Relaxed structures: Rh(001) on YVO4(100) (zircon structure)

The metal film is strained to fit the substrate, and the learned potential PET-MAD placed it. DFT then relaxed the substrate's upper half and the film's two nearest planes, with the rest of the film rigid.

The substrate's slab alone (72 O, 18 V and 18 Y atoms), relaxed in r2SCAN+rVV10:
108
Lattice="6.2718 0 0 0 21.3139 0 0 0 28.0278" pbc="T T F"
O 4.305 0.005 5.5
O 3.535 3.553 5.5
O 4.305 7.109 5.5
O 3.535 10.658 5.5
O 4.305 14.214 5.5
O 3.535 17.762 5.5
O 2.007 1.301 6.636
O 5.835 2.253 6.631
O 5.833 4.854 6.63
O 2.008 5.805 6.63
O 2.007 8.405 6.636
O 5.835 9.358 6.631
O 5.833 11.959 6.63
O 2.008 12.909 6.63
O 2.007 15.51 6.636
O 5.835 16.463 6.631
O 5.833 19.064 6.63
O 2.008 20.014 6.63
V 3.151 0.001 6.69
V 4.69 3.554 6.689
V 3.151 7.105 6.69
V 4.69 10.659 6.689
V 3.151 14.21 6.69
V 4.69 17.763 6.689
Y 6.233 0.001 6.82
Y 1.607 3.552 6.821
Y 6.233 7.105 6.82
Y 1.607 10.657 6.821
Y 6.233 14.21 6.82
Y 1.607 17.761 6.821
O 3.634 3.553 8.068
O 4.208 7.101 8.069
O 3.634 10.658 8.068
O 4.208 14.206 8.069
O 3.634 17.763 8.068
O 4.208 21.311 8.069
O 0.472 -0.001 9.008
O 1.096 3.552 9.008
O 0.472 7.104 9.008
O 1.096 10.657 9.008
O 0.472 14.209 9.008
O 1.096 17.762 9.008
V 1.568 0 10.316
Y 4.704 0 10.316
O 2.658 1.311 10.316
O 5.182 2.241 10.316
V 0 3.552 10.316
Y 3.136 3.552 10.316
O 5.182 4.863 10.316
O 2.658 5.794 10.316
V 1.568 7.105 10.316
Y 4.704 7.105 10.316
O 2.658 8.416 10.316
O 5.182 9.346 10.316
V 0 10.657 10.316
Y 3.136 10.657 10.316
O 5.182 11.968 10.316
O 2.658 12.898 10.316
V 1.568 14.209 10.316
Y 4.704 14.209 10.316
O 2.658 15.52 10.316
O 5.182 16.451 10.316
V 0 17.762 10.316
Y 3.136 17.762 10.316
O 5.182 19.073 10.316
O 2.658 20.003 10.316
O 0.469 0 11.624
O 1.098 3.552 11.625
O 0.469 7.105 11.624
O 1.098 10.656 11.625
O 0.469 14.209 11.624
O 1.098 17.761 11.625
O 3.635 3.554 12.564
O 4.204 7.101 12.563
O 3.635 10.658 12.564
O 4.204 14.205 12.563
O 3.635 17.763 12.564
O 4.204 21.31 12.563
Y 6.231 -0.001 13.813
Y 1.605 3.552 13.813
Y 6.231 7.104 13.813
Y 1.605 10.656 13.813
Y 6.231 14.208 13.813
Y 1.605 17.761 13.813
V 3.149 -0.001 13.942
V 4.688 3.553 13.945
V 3.149 7.104 13.942
V 4.688 10.657 13.945
V 3.149 14.209 13.942
V 4.688 17.762 13.945
O 2.005 1.3 13.994
O 5.831 2.252 14.004
O 5.83 4.854 14.004
O 2.005 5.805 14.001
O 2.005 8.405 13.994
O 5.831 9.357 14.004
O 5.83 11.958 14.004
O 2.005 12.91 14.001
O 2.005 15.51 13.994
O 5.831 16.462 14.004
O 5.83 19.063 14.004
O 2.005 20.015 14.001
O 4.303 0.002 15.132
O 3.529 3.551 15.131
O 4.303 7.107 15.132
O 3.529 10.655 15.131
O 4.303 14.211 15.132
O 3.529 17.76 15.131

The strained film alone (72 Rh atoms), relaxed in r2SCAN+rVV10:
72
Lattice="6.2718 0 0 0 21.3139 0 0 0 28.0278" pbc="T T F"
Rh 5.545 0.127 17.383
Rh 1.712 1.311 17.383
Rh 4.151 2.496 17.383
Rh 0.318 3.68 17.383
Rh 2.757 4.864 17.383
Rh 5.196 6.048 17.383
Rh 1.363 7.232 17.383
Rh 3.802 8.416 17.383
Rh 6.241 9.6 17.383
Rh 2.409 10.784 17.383
Rh 4.848 11.968 17.383
Rh 1.015 13.153 17.383
Rh 3.454 14.337 17.383
Rh 5.893 15.521 17.383
Rh 2.06 16.705 17.383
Rh 4.499 17.889 17.383
Rh 0.667 19.073 17.383
Rh 3.106 20.257 17.383
Rh 3.623 0.72 19.177
Rh 6.062 1.904 19.177
Rh 2.229 3.088 19.177
Rh 4.668 4.272 19.177
Rh 0.836 5.457 19.177
Rh 3.275 6.641 19.177
Rh 5.714 7.825 19.177
Rh 1.881 9.009 19.177
Rh 4.32 10.193 19.177
Rh 0.487 11.377 19.177
Rh 2.926 12.561 19.177
Rh 5.365 13.745 19.177
Rh 1.533 14.93 19.177
Rh 3.972 16.114 19.177
Rh 0.139 17.298 19.177
Rh 2.578 18.482 19.177
Rh 5.017 19.666 19.177
Rh 1.184 20.85 19.177
Rh 5.538 0.128 21.052
Rh 1.706 1.312 21.052
Rh 4.145 2.496 21.052
Rh 0.312 3.681 21.052
Rh 2.751 4.865 21.052
Rh 5.19 6.049 21.052
Rh 1.357 7.233 21.052
Rh 3.796 8.417 21.052
Rh 6.235 9.601 21.052
Rh 2.402 10.785 21.052
Rh 4.841 11.969 21.052
Rh 1.009 13.153 21.052
Rh 3.448 14.338 21.052
Rh 5.887 15.522 21.052
Rh 2.054 16.706 21.052
Rh 4.493 17.89 21.052
Rh 0.66 19.074 21.052
Rh 3.099 20.258 21.052
Rh 3.622 0.72 22.946
Rh 6.061 1.904 22.946
Rh 2.228 3.089 22.946
Rh 4.667 4.273 22.946
Rh 0.834 5.457 22.946
Rh 3.273 6.641 22.946
Rh 5.713 7.825 22.946
Rh 1.88 9.009 22.946
Rh 4.319 10.193 22.946
Rh 0.486 11.377 22.946
Rh 2.925 12.561 22.946
Rh 5.364 13.745 22.946
Rh 1.531 14.93 22.946
Rh 3.97 16.114 22.946
Rh 0.138 17.298 22.946
Rh 2.577 18.482 22.946
Rh 5.016 19.666 22.946
Rh 1.183 20.85 22.946
